Relaxed structures: Fm-3m NaF(100) on Fm-3m LiF(100)

4 cells of NaF(100) on 5 of LiF(100), with [01-1] along [01-3]; the film is strained by −2.5% and −2.5% in the plane and +1.1% along its normal. The learned potential PET-MAD placed the film on the substrate, for up to three pairs of terminations. DFT then relaxed up to 6 Å on each side of the interface, with the rest of the substrate held and the rest of the film rigid, and the same atoms of each slab alone.

The interface (77 F, 45 Li and 32 Na atoms), relaxed in r2SCAN+rVV10:
154
Lattice="2.8046 5.6093 0 -5.6093 2.8046 0 0 0 48" pbc="T T F"
F -1.398 1.402 6.651
Li -2.803 2.803 6.733
Li 0.001 2.803 6.733
F -4.202 4.207 6.651
F -1.398 4.207 6.651
F 1.407 4.207 6.651
Li -2.803 5.607 6.733
Li 0.001 5.607 6.733
F -1.398 7.011 6.651
Li -2.803 8.412 6.733
Li -1.398 1.404 8.667
F -5.607 2.804 8.678
F -2.802 2.804 8.678
F 0.003 2.804 8.678
Li -4.203 4.209 8.667
Li -1.398 4.209 8.667
Li 1.407 4.209 8.667
F -2.802 5.609 8.678
F 0.003 5.609 8.678
Li -1.398 7.013 8.667
Li 0 0 10.666
F -1.402 1.402 10.666
Li -2.805 2.805 10.666
Li 0 2.805 10.666
F -4.207 4.207 10.666
F -1.402 4.207 10.666
F 1.402 4.207 10.666
Li -2.805 5.609 10.666
Li 0 5.609 10.666
F -1.402 7.012 10.666
F 0 0 12.65
Li -1.402 1.402 12.65
F -2.805 2.805 12.65
F 0 2.805 12.65
Li -4.207 4.207 12.65
Li -1.402 4.207 12.65
Li 1.402 4.207 12.65
F -2.805 5.609 12.65
F 0 5.609 12.65
Li -1.402 7.012 12.65
Li 0 0 14.633
F -1.402 1.402 14.633
Li -2.805 2.805 14.633
Li 0 2.805 14.633
F -4.207 4.207 14.633
F -1.402 4.207 14.633
F 1.402 4.207 14.633
Li -2.805 5.609 14.633
Li 0 5.609 14.633
F -1.402 7.012 14.633
F 0 0 16.616
Li -1.402 1.402 16.616
F -2.805 2.805 16.616
F 0 2.805 16.616
Li -4.207 4.207 16.616
Li -1.402 4.207 16.616
Li 1.402 4.207 16.616
F -2.805 5.609 16.616
F 0 5.609 16.616
Li -1.402 7.012 16.616
F -1.403 1.403 18.609
Li -5.602 2.805 18.604
Li -2.813 2.806 18.602
Li -0.001 2.813 18.604
F -4.209 4.214 18.604
F -1.406 4.205 18.603
F 1.407 4.21 18.605
Li -2.805 5.611 18.604
Li -0.002 5.602 18.602
F -1.398 7.009 18.604
Li -1.409 1.403 20.576
F -5.587 2.807 20.583
F -2.823 2.812 20.591
F -0.001 2.826 20.588
Li -4.188 4.247 20.608
Li -1.438 4.224 20.609
Li 1.436 4.19 20.611
F -2.8 5.611 20.589
F -0.005 5.589 20.59
Li -1.416 6.979 20.608
F -1.407 1.396 22.503
Li -5.579 2.845 22.48
Li -2.842 2.781 22.508
Li -0.04 2.823 22.491
Li 0.036 5.571 22.502
F -4.252 4.253 22.645
F 1.442 4.253 22.632
F -1.354 6.991 22.647
F -1.434 4.159 22.667
Li -2.794 5.635 22.921
F -2.736 5.692 24.947
Na 0.783 2.166 25.198
F -4.12 2.891 25.246
Na -1.991 3.601 25.171
F 0.08 4.307 25.248
Na 2.159 4.996 25.196
Na -0.629 6.429 25.192
F -1.317 1.496 25.281
Na -1.32 1.496 27.518
F 0.799 2.2 27.507
Na -4.121 2.898 27.514
F -2.024 3.613 27.503
Na 0.082 4.3 27.515
F 2.192 4.986 27.505
Na -2.721 5.7 27.502
F -0.634 6.399 27.507
F -1.317 1.494 29.816
Na 0.787 2.195 29.819
F -4.121 2.896 29.818
Na -2.019 3.598 29.817
F 0.086 4.299 29.819
Na 2.189 4.998 29.817
F -2.719 5.701 29.816
Na -0.618 6.402 29.819
Na -1.316 1.493 32.126
F 0.787 2.194 32.126
Na -4.121 2.895 32.126
F -2.017 3.597 32.126
Na 0.086 4.298 32.126
F 2.19 4.999 32.126
Na -2.718 5.7 32.126
F -0.615 6.401 32.126
F -1.316 1.493 34.423
Na 0.787 2.194 34.423
F -4.121 2.895 34.423
Na -2.017 3.597 34.423
F 0.086 4.298 34.423
Na 2.19 4.999 34.423
F -2.718 5.7 34.423
Na -0.615 6.401 34.423
Na -1.316 1.493 36.719
F 0.787 2.194 36.719
Na -4.121 2.895 36.719
F -2.017 3.597 36.719
Na 0.086 4.298 36.719
F 2.19 4.999 36.719
Na -2.718 5.7 36.719
F -0.615 6.401 36.719
F -1.309 1.497 39.025
Na 0.793 2.198 39.033
F -4.114 2.9 39.025
Na -2.012 3.6 39.033
F 0.093 4.302 39.025
Na 2.195 5.003 39.033
F -2.712 5.704 39.025
Na -0.609 6.405 39.033
Na -1.317 1.491 41.324
Na -4.121 2.894 41.324
Na 0.086 4.296 41.324
Na -2.719 5.698 41.324
F 0.788 2.193 41.364
F -2.017 3.596 41.364
F 2.19 4.998 41.364
F -0.615 6.4 41.364

The strained slab of Fm-3m NaF(100) alone (32 F and 32 Na atoms), relaxed in r2SCAN+rVV10:
64
Lattice="2.8046 5.6093 0 -5.6093 2.8046 0 0 0 30.24" pbc="T T F"
F -1.316 1.492 7.038
F -4.12 2.895 7.041
F 0.086 4.297 7.039
F -2.718 5.699 7.039
Na 0.788 2.194 7.056
Na -2.017 3.596 7.056
Na 2.19 4.998 7.056
Na -0.614 6.401 7.054
Na -1.316 1.494 9.355
F 0.788 2.196 9.36
Na -4.122 2.897 9.359
F -2.017 3.598 9.361
Na 0.086 4.299 9.356
F 2.19 5 9.36
Na -2.718 5.702 9.356
F -0.614 6.402 9.36
F -1.313 1.493 11.67
Na 0.79 2.194 11.671
F -4.119 2.896 11.67
Na -2.015 3.597 11.67
F 0.088 4.298 11.67
Na 2.191 4.999 11.67
F -2.716 5.701 11.67
Na -0.613 6.401 11.67
Na -1.313 1.493 13.98
F 0.79 2.195 13.98
Na -4.118 2.896 13.98
F -2.014 3.597 13.98
Na 0.089 4.298 13.98
F 2.193 4.999 13.98
Na -2.715 5.7 13.98
F -0.612 6.402 13.98
F -1.313 1.493 16.277
Na 0.79 2.195 16.277
F -4.118 2.896 16.277
Na -2.014 3.597 16.277
F 0.089 4.298 16.277
Na 2.193 4.999 16.277
F -2.715 5.7 16.277
Na -0.612 6.402 16.277
Na -1.313 1.493 18.573
F 0.79 2.195 18.573
Na -4.118 2.896 18.573
F -2.014 3.597 18.573
Na 0.089 4.298 18.573
F 2.193 4.999 18.573
Na -2.715 5.7 18.573
F -0.612 6.402 18.573
F -1.306 1.498 20.878
Na 0.796 2.198 20.887
F -4.111 2.9 20.878
Na -2.009 3.6 20.887
F 0.096 4.302 20.878
Na 2.198 5.003 20.887
F -2.709 5.705 20.878
Na -0.606 6.405 20.887
Na -1.313 1.492 23.178
F 0.791 2.193 23.218
Na -4.118 2.894 23.178
F -2.014 3.596 23.218
Na 0.089 4.296 23.178
F 2.193 4.998 23.218
Na -2.716 5.699 23.178
F -0.611 6.4 23.218
